Relaxed structures from a DFT study of the intrinsic stacking fault on (111) in a random zinc-blende Al0.75In0.25As alloy

They can include metastable forms and reference structures, such as a clean host or a free molecule. Learned potentials proposed many of the starting structures, and made any amorphous part.

The alloy (54 Al, 72 As and 18 In atoms), relaxed in r2SCAN:
144
Lattice="12.2649 -7.0811 0 0 14.1623 0 -2.0442 1.1802 20.0509" pbc="T T T"
In 6.09 -1.177 0.425
In 10.307 -1.163 0.444
Al 0.029 2.309 0.39
Al 4.085 2.395 0.402
Al 2.076 5.899 0.402
Al 6.142 5.854 0.418
Al 8.185 9.345 0.428
In 4.097 9.393 0.444
Al 1.984 13.013 0.439
Al 8.145 2.456 0.457
Al 10.199 5.916 0.459
Al 0.007 9.465 0.454
As 0.036 2.237 2.841
As 4.218 2.294 2.872
As 8.151 2.518 2.914
As 6.113 5.894 2.921
As 10.194 5.915 2.946
As 2.063 6.049 2.878
As 8.059 9.346 2.899
As -0.013 9.473 2.945
As 2.034 12.959 2.938
As 6.032 -1.291 3.04
As 10.346 -1.101 3.042
As 4.083 9.425 3.071
Al 4.065 -0.016 3.745
Al 10.207 3.568 3.746
Al 2.035 10.607 3.745
Al -0.01 14.123 3.709
In 10.211 -3.591 3.799
In 8.139 0.058 3.82
In 2.091 3.57 3.76
Al 6.117 3.572 3.778
Al 8.145 7.042 3.784
Al 4.111 7.075 3.775
Al 0.062 7.159 3.824
Al 6.126 10.552 3.821
As -0.105 0.078 6.151
As 4.171 0.068 6.196
As 10.058 3.455 6.216
As 4.122 7.063 6.249
As 2.055 10.493 6.19
As 6.304 -3.64 6.276
As 6.078 3.544 6.26
As -0.006 7.12 6.307
As 8.176 7.051 6.277
As 10.244 -3.508 6.421
As 8.151 0.003 6.433
As 2.037 3.717 6.376
In -0.054 11.779 7.046
Al 10.191 -5.876 7.078
In 4.152 -2.391 7.11
Al 6.126 1.216 7.138
Al 10.196 1.167 7.126
Al 8.104 4.697 7.067
Al 4.11 4.763 7.143
Al 2.086 8.2 7.078
Al 6.149 8.208 7.096
Al 8.206 -2.348 7.155
In 2.028 1.222 7.157
Al -0.01 4.799 7.165
As 10.347 -5.817 9.518
As 8.04 4.643 9.537
As 2.191 8.169 9.541
As 8.174 -2.224 9.605
As 6.054 1.172 9.618
As 10.12 1.153 9.594
As 4.08 4.703 9.619
As 0.013 4.779 9.637
As 6.061 8.188 9.566
As 0.114 11.843 9.642
As 4.129 -2.382 9.744
As 2.059 1.173 9.784
Al 8.092 2.326 10.405
Al 0.041 2.43 10.442
Al 6.091 5.88 10.435
In 10.172 5.906 10.419
In 0.056 9.372 10.447
In 8.177 -4.695 10.452
Al 2.098 -1.195 10.49
Al 6.143 -1.154 10.474
Al 10.227 -1.158 10.46
Al 4.081 2.387 10.463
Al 2.076 5.884 10.453
Al 4.109 9.408 10.461
As 6.255 -1.251 12.941
As 10.248 -1.163 12.945
As 8.03 2.295 12.876
As 0.009 2.516 12.902
As 4.058 2.488 12.92
As 2.071 5.925 12.942
As 6.124 5.942 12.918
As 4.112 9.407 12.943
As 2.023 12.822 12.92
As 10.061 5.969 13.015
As 8.2 -4.692 13.079
As 0.111 9.335 13.055
Al 8.217 -0.008 13.75
Al 6.096 3.601 13.717
Al 10.247 -3.499 13.797
In -0.013 0.047 13.805
In 4.1 -0.002 13.782
In 10.188 3.487 13.789
Al 2.041 3.607 13.783
Al 0.032 7.016 13.811
Al 4.096 7.078 13.775
Al 8.096 7.137 13.827
Al 2.091 10.545 13.835
Al 6.126 10.589 13.769
As 8.309 0.072 16.209
As 6.024 3.652 16.164
As 6.009 10.567 16.225
As 10.379 -3.602 16.258
As 2.048 3.531 16.274
As 0.044 7.027 16.286
As 4.083 7.08 16.259
As 8.157 7.24 16.283
As 2.026 10.58 16.319
As 3.946 -0.074 16.397
As 10.322 3.497 16.391
As -0.019 14.143 16.423
In 8.192 -2.405 17.092
In 6.117 1.217 17.101
Al 10.323 1.168 17.121
Al 4.042 4.751 17.097
Al 2.055 8.221 17.099
Al 6.083 8.266 17.131
Al 4.047 11.741 17.111
Al 10.227 -5.896 17.152
Al 1.981 1.203 17.161
Al 0.052 4.709 17.152
In 8.169 4.77 17.173
Al 0.03 11.795 17.172
As 1.897 1.262 19.622
As -0.012 4.726 19.647
As 4.074 4.719 19.591
As 2.076 8.11 19.574
As 6.117 8.205 19.625
As 10.174 8.243 19.636
As -1.885 8.344 19.583
As 4.212 11.718 19.553
As -0.077 11.876 19.643
As 8.183 -2.492 19.72
As 6.155 1.339 19.71
As 8.172 4.743 19.794

The alloy (54 Al, 72 As and 18 In atoms), relaxed in r2SCAN:
144
Lattice="12.2649 -7.0811 0 0 14.1623 0 0 -2.3604 20.0528" pbc="T T T"
In 8.127 -4.727 0.431
Al 2.051 -1.219 0.367
Al 6.112 -1.167 0.423
In 0.079 2.371 0.4
Al 4.12 2.38 0.408
Al 10.231 5.842 0.432
Al 2.039 5.932 0.423
In 6.125 5.859 0.417
Al 4.037 9.456 0.448
Al 10.228 -1.1 0.457
Al 8.166 2.331 0.495
Al 0.004 9.411 0.452
As 2.06 -1.304 2.822
As 6.249 -1.259 2.89
As 10.218 -1.027 2.914
As 12.247 2.349 2.942
As 4.107 2.514 2.883
As 10.108 5.825 2.902
As 2.03 5.936 2.922
As 4.082 9.411 2.943
As 8.079 -4.829 3.044
As 0.13 2.434 3.006
As 8.143 2.36 2.977
As 6.127 5.889 3.052
Al 4.079 7.06 3.74
Al 2.032 10.579 3.697
In 12.257 -7.122 3.808
Al 6.108 -3.566 3.759
In 10.198 -3.49 3.812
In 4.118 0.028 3.75
Al 8.166 0.019 3.775
Al 12.262 0.018 3.763
Al 6.144 3.548 3.795
Al 10.199 3.507 3.773
Al 2.1 3.621 3.807
Al 8.167 7.015 3.823
As 1.938 10.704 6.142
As 6.216 -3.48 6.206
As 12.106 -0.088 6.228
As 4.097 6.946 6.186
As 8.127 -0.004 6.259
As 6.163 3.528 6.263
As 10.226 3.514 6.27
As 2.036 3.578 6.296
As 8.347 6.979 6.277
As 10.2 -3.543 6.426
As 0.026 0.033 6.426
As 4.079 0.177 6.369
In 1.995 8.245 7.039
Al 12.241 -2.379 7.126
Al 8.174 -2.33 7.136
Al 6.154 1.22 7.136
Al 10.149 1.16 7.065
Al 4.123 4.659 7.085
Al 8.197 4.666 7.099
Al 12.236 4.745 7.082
In 6.193 8.222 7.114
Al 10.25 -5.89 7.155
In 4.071 -2.317 7.152
Al 2.037 1.261 7.166
As 10.084 1.113 9.536
As 4.23 4.632 9.547
As 0.12 11.89 9.525
As 10.217 -5.762 9.605
As 8.101 -2.368 9.614
As 12.163 -2.388 9.591
As 2.056 1.241 9.639
As 6.12 1.166 9.614
As 8.107 4.648 9.57
As 2.161 8.309 9.633
As 6.171 8.238 9.747
As 4.1 -2.361 9.779
Al 10.138 -1.207 10.393
Al 2.081 -1.11 10.446
Al 8.13 2.34 10.44
In 12.222 2.366 10.423
In 2.095 5.839 10.44
Al 8.185 -4.695 10.47
Al 6.126 -1.152 10.452
Al 4.118 2.346 10.458
Al 0.007 2.383 10.461
Al 6.155 5.865 10.466
In 10.216 5.933 10.466
Al 4.142 9.434 10.484
As 8.302 -4.794 12.934
As 10.083 -1.238 12.859
As 6.107 -1.055 12.907
As 2.048 -1.032 12.908
As 0.03 2.374 12.946
As 4.11 2.38 12.949
As 8.161 2.396 12.927
As 4.074 9.285 12.912
As 12.123 2.419 13.02
As 2.157 5.799 13.045
As 6.163 5.86 12.95
As 10.236 5.931 13.097
Al 10.261 -3.537 13.724
Al 8.146 0.049 13.712
In 6.151 -3.54 13.772
In 12.237 -0.062 13.807
Al 0.024 0.04 13.81
Al 4.088 0.054 13.772
Al 2.073 3.486 13.81
Al 6.13 3.532 13.796
Al 10.15 3.584 13.81
Al 4.14 7.007 13.815
Al 8.161 7.06 13.795
In 2.046 10.664 13.827
As 10.347 -3.438 16.172
As 8.077 0.089 16.159
As 0.156 -0.055 16.276
As 4.1 -0.027 16.258
As 2.076 3.511 16.285
As 6.105 3.537 16.289
As 10.215 3.682 16.256
As 4.072 7.05 16.287
As 8.033 7.056 16.261
As 6.001 -3.605 16.383
As 0.105 7.026 16.414
As 2.05 10.597 16.451
In 10.235 -5.897 17.07
In 8.165 -2.337 17.133
Al 2.124 1.186 17.104
Al 6.096 1.182 17.082
Al 4.075 4.718 17.115
Al 8.144 4.724 17.076
Al 6.047 8.23 17.146
Al 0.012 11.795 17.136
Al 4.059 -2.339 17.198
In 10.21 1.218 17.175
Al 0.076 4.696 17.159
Al 2.088 8.233 17.183
As 8.287 4.643 19.526
As 6.169 1.03 19.561
As 2.204 1.275 19.568
As 12.257 4.595 19.608
As 0.003 4.718 19.647
As 3.996 4.797 19.599
As 5.982 8.321 19.611
As 10.223 -5.753 19.686
As 4.072 -2.335 19.684
As 2.019 8.233 19.661
As 8.17 -2.355 19.759
As 10.206 1.124 19.797

The alloy (54 Al, 72 As and 18 In atoms), relaxed in r2SCAN:
144
Lattice="12.2649 -7.0811 0 0 14.1623 0 2.0442 1.1802 20.0532" pbc="T T T"
Al 12.301 -4.812 0.423
Al 4.107 2.328 0.371
Al 12.272 2.419 0.416
In 2.116 5.907 0.377
Al 6.15 5.904 0.388
Al 4.081 9.47 0.439
Al 2.027 12.975 0.428
Al 6.068 -1.161 0.464
In 10.209 -1.169 0.469
Al 8.14 2.396 0.461
Al 10.224 5.882 0.463
In 8.159 9.39 0.455
As 4.114 2.241 2.824
As 12.167 -4.814 2.895
As 8.284 2.298 2.919
As 12.259 2.499 2.883
As 6.148 6.052 2.869
As 4.071 9.473 2.932
As 2.016 12.977 2.923
As 6.119 -1.212 2.958
As 10.201 5.91 2.954
As 2.168 5.974 2.986
As 10.136 -1.28 3.074
As 8.167 9.429 3.082
Al 4.068 -0.041 3.695
Al 2.031 10.64 3.743
Al 10.225 -3.612 3.817
Al 8.15 -0.02 3.762
In 12.253 0.057 3.83
In 2.04 3.5 3.8
In 6.155 3.58 3.772
Al 10.22 3.567 3.763
Al 12.247 7.045 3.783
Al 8.19 7.081 3.787
Al 4.14 7.155 3.801
Al 6.117 10.6 3.755
As 3.977 0.082 6.141
As 8.261 0.061 6.209
As 1.882 10.535 6.213
As 6.139 10.487 6.198
As 10.397 -3.646 6.274
As 10.176 3.54 6.252
As 4.077 7.117 6.292
As 8.206 7.062 6.257
As 12.271 7.052 6.276
As 12.249 0.003 6.439
As 2.071 3.578 6.42
As 6.121 3.721 6.385
In 4.032 11.784 7.04
In 8.242 -2.402 7.11
Al 2.014 1.209 7.08
In 6.113 1.221 7.149
Al 10.219 1.216 7.137
Al 12.195 4.698 7.067
Al 8.202 4.759 7.139
Al 2.025 8.25 7.129
Al 6.166 8.195 7.083
Al 10.239 8.204 7.095
Al 12.297 -2.349 7.156
Al 4.077 4.805 7.171
As 2.163 1.27 9.522
As 12.128 4.646 9.537
As 6.272 8.166 9.547
As 12.263 -2.222 9.606
As 10.144 1.171 9.617
As 8.165 4.703 9.617
As 4.096 4.782 9.643
As 1.942 8.237 9.597
As 10.146 8.183 9.565
As 4.198 11.841 9.636
As 8.214 -2.387 9.743
As 6.145 1.175 9.774
Al 12.18 2.331 10.404
Al 4.13 2.429 10.44
Al 10.177 5.877 10.438
In 1.996 12.991 10.417
In 12.254 -4.692 10.456
Al 6.181 -1.192 10.476
Al 10.229 -1.158 10.47
Al 8.169 2.387 10.456
Al 2.05 5.928 10.468
Al 6.16 5.882 10.461
In 4.141 9.373 10.453
Al 8.196 9.404 10.461
As 6.109 -1.335 12.903
As 10.347 -1.255 12.935
As 12.124 2.305 12.875
As 4.106 2.513 12.899
As 8.152 2.488 12.912
As 10.215 5.938 12.923
As 8.206 9.404 12.944
As 2.076 5.923 12.955
As 6.157 5.92 12.953
As 1.897 13.055 13.013
As 12.275 -4.686 13.084
As 4.204 9.334 13.061
Al 12.301 0.001 13.739
Al 10.185 3.597 13.725
Al 10.201 -3.565 13.797
In 4.084 0.049 13.82
In 8.191 -0.004 13.757
Al 2.072 3.576 13.776
Al 6.138 3.599 13.788
Al 4.124 7.019 13.838
Al 8.184 7.072 13.778
Al 12.192 7.137 13.817
In 2.02 10.574 13.793
Al 6.186 10.555 13.816
As 12.38 0.087 16.193
As 2.206 3.464 16.226
As 10.107 3.641 16.177
As 10.074 -3.578 16.267
As 6.151 3.514 16.282
As 4.135 7.034 16.326
As 8.166 7.076 16.259
As 12.255 7.241 16.268
As 6.121 10.603 16.289
As 8.033 -0.077 16.363
As 4.08 -0.018 16.444
As 2.153 10.589 16.395
In 12.299 -2.397 17.041
In 10.183 1.202 17.117
Al 4.141 4.682 17.123
Al 8.133 4.751 17.119
Al 2.119 8.258 17.122
Al 6.161 8.266 17.09
Al 10.179 8.258 17.109
Al 8.102 -2.389 17.16
Al 2.054 1.183 17.154
Al 6.096 1.184 17.186
In 12.254 4.774 17.161
Al 4.137 11.79 17.182
As 12.383 -2.44 19.649
As 8.085 -2.287 19.634
As 4.1 4.583 19.597
As 8.159 4.733 19.626
As 10.244 8.113 19.579
As 2.054 8.392 19.578
As 6.286 8.359 19.557
As 2.026 15.287 19.644
As 6.1 1.169 19.662
As 10.086 1.254 19.734
As 4.099 11.812 19.664
As 12.239 4.721 19.778

The alloy (54 Al, 72 As and 18 In atoms), relaxed in r2SCAN:
144
Lattice="12.2649 -7.0811 0 0 14.1623 0 0 -2.3604 20.0537" pbc="T T T"
Al 4.045 -2.347 0.404
In 8.127 -2.317 0.416
Al 2.065 1.173 0.374
Al 6.14 1.252 0.417
In 0.075 4.716 0.414
Al 4.109 4.678 0.39
Al 8.173 4.71 0.441
In 6.105 8.212 0.433
Al 10.223 8.173 0.383
Al 2.016 8.26 0.428
Al 0.014 11.799 0.416
Al 10.243 1.234 0.484
As 10.08 -5.966 2.835
As 2.027 1.333 2.831
As 4.069 -2.466 2.879
As 6.249 1.281 2.883
As 12.26 4.592 2.882
As 4.126 4.712 2.886
As 8.184 4.714 2.931
As 2.051 8.219 2.926
As 8.034 -2.268 3.024
As 10.234 1.159 2.965
As 0.11 4.789 3.029
As 6.128 8.24 3.07
Al 4.084 7.036 3.731
Al 2.034 10.572 3.692
In 12.248 -7.09 3.774
Al 6.094 -3.552 3.781
In 10.191 -3.53 3.8
In 4.108 0.031 3.752
Al 8.173 0.053 3.797
Al 10.211 3.51 3.765
Al 2.102 3.592 3.796
Al 6.156 3.572 3.752
Al 8.161 7.028 3.787
Al 0.003 7.106 3.794
As 1.943 10.696 6.145
As 6.215 -3.487 6.23
As 6.165 3.54 6.235
As 4.092 6.927 6.188
As 12.102 -0.079 6.26
As 8.132 0.016 6.283
As 10.225 3.523 6.271
As 2.034 3.557 6.291
As 8.344 6.988 6.255
As 10.198 -3.557 6.42
As 0.026 0.046 6.402
As 4.084 0.173 6.376
Al 12.241 -2.387 7.118
Al 8.179 -2.326 7.134
Al 6.153 1.235 7.134
Al 10.152 1.176 7.089
Al 4.119 4.644 7.08
Al 8.194 4.679 7.085
Al 12.239 4.755 7.064
In 2.002 8.241 7.058
In 6.185 8.21 7.122
Al 10.247 -5.896 7.154
In 4.07 -2.321 7.165
Al 2.038 1.25 7.17
As 4.228 4.622 9.543
As 0.124 11.894 9.511
As 10.215 -5.771 9.603
As 8.107 -2.369 9.613
As 12.159 -2.395 9.587
As 10.086 1.116 9.557
As 2.055 1.234 9.642
As 6.12 1.172 9.614
As 8.102 4.649 9.558
As 2.163 8.303 9.651
As 4.103 -2.366 9.788
As 6.169 8.233 9.753
Al 10.14 -1.209 10.404
Al 2.084 -1.114 10.448
Al 6.131 -1.149 10.447
Al 8.13 2.347 10.443
In 12.225 2.376 10.428
In 2.092 5.827 10.441
Al 8.187 -4.697 10.469
Al 4.115 2.341 10.463
Al 0.003 2.378 10.457
Al 6.15 5.861 10.462
In 10.215 5.924 10.457
Al 4.143 9.429 10.498
As 8.301 -4.793 12.934
As 10.082 -1.237 12.874
As 2.058 -1.032 12.908
As 6.114 -1.049 12.901
As 0.027 2.374 12.94
As 8.165 2.412 12.928
As 6.156 5.862 12.944
As 4.071 9.285 12.927
As 4.109 2.382 12.954
As 12.124 2.436 13.025
As 2.152 5.793 13.047
As 10.235 5.932 13.085
Al 10.261 -3.545 13.734
Al 8.144 0.065 13.711
In 6.152 -3.534 13.77
Al 0.026 0.036 13.789
In 12.239 -0.049 13.798
Al 4.099 0.055 13.777
Al 2.066 3.48 13.816
Al 6.13 3.538 13.792
Al 10.151 3.597 13.828
Al 4.132 7.001 13.822
Al 8.159 7.054 13.783
In 2.046 10.671 13.845
As 10.348 -3.47 16.189
As 0.161 -0.071 16.245
As 8.067 0.114 16.157
As 8.032 7.035 16.246
As 4.119 -0.031 16.266
As 2.062 3.491 16.295
As 6.104 3.545 16.282
As 10.217 3.695 16.281
As 4.062 7.031 16.299
As 6.01 -3.606 16.381
As 0.106 7.041 16.403
As 2.053 10.602 16.473
In 10.241 -5.946 17.06
In 8.175 -2.32 17.091
Al 2.119 1.153 17.088
Al 6.092 1.213 17.102
Al 0.068 4.713 17.137
Al 4.064 4.69 17.114
Al 8.132 4.717 17.101
Al 6.053 8.219 17.106
Al 4.07 -2.344 17.202
In 10.21 1.224 17.165
Al 2.09 8.239 17.187
Al 0.021 11.807 17.16
As 2.18 1.093 19.541
As 5.994 8.294 19.545
As 12.237 -2.249 19.601
As 6.155 1.21 19.595
As 3.949 4.629 19.588
As 8.248 4.632 19.562
As 0.026 11.785 19.642
As 10.217 -6.029 19.67
As 4.121 -2.344 19.681
As 8.205 -2.182 19.696
As 2.038 8.25 19.66
As 10.221 1.207 19.781

The alloy (54 Al, 72 As and 18 In atoms), relaxed in r2SCAN:
144
Lattice="12.2649 -7.0811 0 0 14.1623 0 2.0442 1.1802 20.0535" pbc="T T T"
Al 4.103 4.71 0.347
In 12.301 -2.382 0.379
Al 2.057 1.126 0.394
Al 6.116 1.222 0.427
Al 10.228 1.253 0.444
Al 8.191 4.727 0.411
Al 12.284 4.737 0.446
In 6.099 8.205 0.414
Al 10.244 8.179 0.44
Al 2.037 8.283 0.39
Al 4.046 11.821 0.436
In 8.146 -2.345 0.474
As 4.077 4.869 2.809
As 2.025 1.042 2.865
As 6.107 1.081 2.897
As 10.103 1.27 2.9
As 12.276 4.709 2.936
As 8.283 4.815 2.877
As 10.238 8.234 2.931
As 2.15 8.327 2.866
As 4.098 11.766 2.931
As 12.139 -2.409 2.977
As 6.168 8.25 3.042
As 8.17 -2.384 3.103
Al 4.067 -0.047 3.694
Al 2.042 10.627 3.74
Al 10.198 -3.61 3.809
Al 8.164 0.003 3.753
In 12.252 0.062 3.799
In 2.056 3.514 3.789
In 6.148 3.576 3.765
Al 10.22 3.577 3.755
Al 12.256 7.043 3.777
Al 4.103 7.128 3.787
Al 8.219 7.092 3.783
Al 6.122 10.596 3.778
As 3.986 0.076 6.148
As 8.276 0.068 6.209
As 1.88 10.528 6.218
As 6.134 10.482 6.225
As 10.381 -3.646 6.274
As 10.176 3.55 6.251
As 4.053 7.097 6.286
As 8.216 7.074 6.259
As 12.274 7.058 6.279
As 12.244 0.001 6.416
As 2.08 3.578 6.415
As 6.125 3.72 6.385
In 8.236 -2.394 7.126
Al 12.294 -2.352 7.135
Al 2.023 1.209 7.078
Al 10.227 1.225 7.135
Al 12.198 4.703 7.068
Al 8.205 4.766 7.135
Al 2.015 8.242 7.13
Al 6.153 8.181 7.071
Al 10.243 8.21 7.105
In 4.026 11.781 7.057
In 6.123 1.22 7.154
Al 4.079 4.795 7.18
As 2.168 1.271 9.521
As 12.13 4.65 9.541
As 6.269 8.159 9.537
As 12.262 -2.222 9.589
As 10.152 1.175 9.614
As 8.168 4.707 9.616
As 4.101 4.779 9.65
As 1.94 8.234 9.596
As 10.151 8.188 9.572
As 4.198 11.844 9.651
As 8.215 -2.384 9.757
As 6.15 1.175 9.78
Al 12.183 2.333 10.409
Al 4.132 2.427 10.447
Al 10.178 5.881 10.442
In 4.141 9.369 10.447
In 1.996 12.994 10.428
In 12.261 -4.687 10.456
Al 6.183 -1.191 10.49
Al 10.235 -1.154 10.467
Al 8.176 2.39 10.452
Al 2.047 5.922 10.458
Al 6.164 5.882 10.466
Al 8.191 9.4 10.457
As 6.109 -1.336 12.918
As 10.347 -1.254 12.931
As 12.124 2.301 12.879
As 4.104 2.509 12.907
As 8.155 2.487 12.907
As 2.067 5.913 12.941
As 10.21 5.942 12.928
As 8.194 9.398 12.94
As 6.155 5.919 12.959
As 1.896 13.051 13.024
As 12.277 -4.687 13.083
As 4.199 9.327 13.054
Al 12.304 -0.005 13.741
Al 10.187 3.599 13.723
Al 10.195 -3.569 13.774
In 4.084 0.047 13.835
In 8.194 0 13.765
Al 2.071 3.575 13.788
Al 6.142 3.595 13.783
Al 4.108 7.012 13.821
Al 8.18 7.074 13.795
Al 12.191 7.138 13.819
Al 6.177 10.547 13.821
In 2.02 10.567 13.799
As 10.062 -3.582 16.235
As 12.393 0.074 16.198
As 2.207 3.474 16.244
As 10.118 3.65 16.172
As 6.165 3.515 16.274
As 4.106 7.024 16.301
As 8.16 7.084 16.286
As 12.26 7.246 16.269
As 6.108 10.589 16.296
As 8.052 -0.064 16.374
As 2.16 10.581 16.403
As 4.09 -0.011 16.461
In 12.272 -2.413 17.037
Al 8.097 -2.391 17.123
In 10.214 1.211 17.107
Al 4.162 4.685 17.113
Al 8.143 4.75 17.118
In 12.268 4.776 17.15
Al 6.114 8.24 17.079
Al 2.117 8.255 17.145
Al 10.185 8.272 17.104
Al 2.058 1.19 17.152
Al 6.11 1.195 17.19
Al 4.134 11.796 17.187
As 5.995 8.186 19.536
As 12.24 -2.515 19.64
As 8.042 -2.318 19.571
As 2.058 1.162 19.633
As 4.216 4.61 19.577
As 8.202 4.74 19.617
As 10.311 8.195 19.568
As 2.021 8.376 19.611
As 6.155 1.184 19.661
As 10.235 1.332 19.715
As 4.083 11.816 19.662
As 12.282 4.764 19.762

The alloy (54 Al, 72 As and 18 In atoms), relaxed in r2SCAN:
144
Lattice="12.2649 -7.0811 0 0 14.1623 0 -2.0442 1.1802 20.0521" pbc="T T T"
In 8.124 -2.345 0.395
Al 2.067 1.132 0.401
Al 6.101 1.258 0.413
In 0.055 4.732 0.388
Al 4.128 4.698 0.366
Al 8.166 4.713 0.447
In 6.102 8.211 0.425
Al 10.233 8.159 0.411
Al 2.025 8.261 0.411
Al 4.051 11.822 0.433
Al 10.264 1.247 0.456
Al 0.021 11.809 0.456
As 4.213 4.813 2.842
As 2.017 1.071 2.877
As 10.337 1.244 2.919
As 5.992 1.289 2.875
As 8.163 4.707 2.939
As 10.196 8.104 2.881
As 2.082 8.249 2.902
As 0.018 11.769 2.946
As 4.092 11.784 2.928
As 8.036 -2.412 2.992
As -0.002 4.864 2.989
As 6.151 8.246 3.056
Al 4.071 -0.016 3.71
Al 10.213 3.555 3.742
Al 2.065 10.588 3.707
Al -0.015 14.114 3.703
In 10.205 -3.589 3.817
In 8.142 0.07 3.785
In 2.106 3.555 3.781
Al 6.121 3.579 3.768
Al 8.172 7.029 3.812
Al 4.104 7.09 3.763
Al 0.045 7.159 3.819
Al 6.083 10.585 3.816
As -0.099 0.081 6.154
As 4.19 0.052 6.174
As 10.055 3.459 6.221
As 4.11 7.064 6.245
As 2.066 10.476 6.168
As 6.085 3.548 6.259
As -0.021 7.117 6.309
As 8.188 7.055 6.306
As 6.277 10.531 6.278
As 10.243 -3.506 6.439
As 8.154 0.006 6.407
As 2.05 3.705 6.398
In -0.042 11.775 7.031
Al 10.201 -5.873 7.096
Al 8.194 -2.344 7.142
Al 6.132 1.216 7.126
Al 10.189 1.17 7.126
Al 8.107 4.701 7.082
Al 4.116 4.765 7.146
Al 2.075 8.195 7.079
Al 6.14 8.212 7.09
In 4.135 11.771 7.13
In 2.048 1.205 7.154
Al -0.005 4.795 7.169
As 10.346 -5.813 9.535
As 2.183 8.169 9.542
As 8.168 -2.22 9.594
As 6.057 1.172 9.608
As 10.11 1.152 9.592
As 8.04 4.647 9.551
As 4.082 4.711 9.623
As 0.013 4.78 9.643
As 6.057 8.189 9.563
As 0.117 11.84 9.632
As 2.063 1.172 9.781
As 4.121 11.781 9.758
Al 8.09 2.328 10.408
Al 0.046 2.428 10.446
Al 6.091 5.886 10.446
In 10.181 5.905 10.423
In 0.046 9.37 10.443
In 8.169 -4.688 10.455
Al 2.092 -1.192 10.496
Al 6.141 -1.153 10.469
Al 10.223 -1.16 10.456
Al 4.086 2.39 10.452
Al 2.074 5.885 10.46
Al 4.105 9.404 10.461
As 6.257 -1.256 12.933
As 10.245 -1.169 12.941
As 8.038 2.298 12.878
As 0.02 2.507 12.907
As 4.07 2.489 12.907
As 6.125 5.946 12.93
As 4.111 9.403 12.942
As 2.026 12.825 12.924
As 2.069 5.921 12.952
As 10.078 5.971 13.019
As 0.107 9.327 13.049
As 8.193 -4.688 13.084
Al 8.213 -0.007 13.742
Al 6.104 3.6 13.718
Al 10.252 -3.506 13.789
In -0.002 0.045 13.838
In 4.11 0.004 13.77
In 10.196 3.491 13.8
Al 2.054 3.597 13.78
Al 0.023 7.011 13.816
Al 4.091 7.079 13.788
Al 8.108 7.138 13.822
Al 2.085 10.542 13.817
Al 6.114 10.593 13.783
As 10.387 -3.609 16.247
As 8.294 0.072 16.199
As 6.031 3.654 16.166
As 5.98 10.579 16.246
As 2.072 3.515 16.27
As 0.019 7.022 16.296
As 4.063 7.091 16.276
As 8.171 7.245 16.275
As 2.009 10.58 16.291
As 3.968 -0.06 16.38
As 10.326 3.509 16.403
As 0.002 14.144 16.464
In 8.195 -2.413 17.053
In 6.126 1.226 17.124
Al 10.292 1.176 17.117
Al 0.076 4.687 17.12
Al 4.052 4.757 17.092
Al 2.02 8.236 17.094
Al 6.089 8.263 17.104
Al 3.998 11.764 17.101
Al 10.24 -5.894 17.156
Al 2.02 1.194 17.186
In 8.17 4.78 17.17
Al 0.043 11.788 17.197
As 3.934 11.831 19.538
As 10.203 1.301 19.569
As 0.137 4.618 19.589
As 4.117 4.75 19.578
As 1.908 8.179 19.559
As 6.209 8.176 19.569
As 10.246 8.238 19.637
As 8.175 -2.511 19.66
As 2.071 1.184 19.656
As 6.151 1.359 19.74
As -0.003 11.801 19.678
As 8.183 4.767 19.788
